Relaxed crystal structures

Gd3Ga5O12 (Ia-3d), relaxed in BEEF-vdW:
{"group": "Ia-3d", "cell": {"a": 12.568}, "sites": [["Gd", "24c", 0.125, 0, 0.25], ["Ga", "16a", 0, 0, 0], ["Ga", "24d", 0.375, 0, 0.25], ["O", "96h", 0.0279, 0.0541, 0.6499]]}
